Relaxed surfaces of IrO2 (Pa-3)

Miller indices refer to the conventional cell with roughly a = 4.9 Å. A slab's termination, or an adsorbate's site, needn't be the most stable one. Unless it was free, the lattice is the bulk crystal's, which may come from another functional.

A (100) slab with H added as an adsorbate (HIr8O16), relaxed in RPBE with the first 14 atoms held:
25
Lattice="4.9524 0 0 0 4.9524 0 0 0 23.2497" pbc="T T F"
O 1.557 1.558 5.905
O 0.919 4.034 5.905
Ir 2.374 0.008 6.686
Ir 0.103 2.485 6.686
O 4.194 0.782 7.373
O 3.234 3.258 7.373
O 1.755 0.775 8.44
O 0.721 3.251 8.44
Ir 4.936 0.052 9.12
Ir 2.492 2.528 9.12
O 4.203 1.78 9.878
O 3.225 4.256 9.878
O 1.727 1.78 10.872
O 0.749 4.256 10.872
Ir 2.465 0.052 11.635
Ir 0.009 2.514 11.617
O 3.193 3.267 12.322
O 4.209 0.81 12.362
O 1.722 0.77 13.386
O 0.745 3.22 13.354
Ir 2.523 2.515 14.065
Ir 4.921 4.897 14.076
O 3.451 4.011 14.88
O 4.026 1.544 15.031
H 4.647 2.229 15.344

A (100) slab with H added as an adsorbate (HIr8O16), relaxed in RPBE with the first 14 atoms held:
25
Lattice="4.9524 0 0 0 4.9524 0 0 0 23.2497" pbc="T T F"
O 1.557 1.558 5.905
O 0.919 4.034 5.905
Ir 2.374 0.008 6.686
Ir 0.103 2.485 6.686
O 4.194 0.782 7.373
O 3.234 3.258 7.373
O 1.755 0.775 8.44
O 0.721 3.251 8.44
Ir 4.936 0.052 9.12
Ir 2.492 2.528 9.12
O 4.203 1.78 9.878
O 3.225 4.256 9.878
O 1.727 1.78 10.872
O 0.749 4.256 10.872
Ir 2.468 0.066 11.617
Ir 0.007 2.516 11.614
O 4.184 0.801 12.294
O 3.218 3.256 12.299
O 1.741 0.781 13.394
O 0.798 3.235 13.379
Ir 2.642 2.476 14.062
Ir 4.947 4.921 14.173
O 3.372 4.037 14.828
O 4.066 1.538 14.876
H 0.688 4.558 15.543
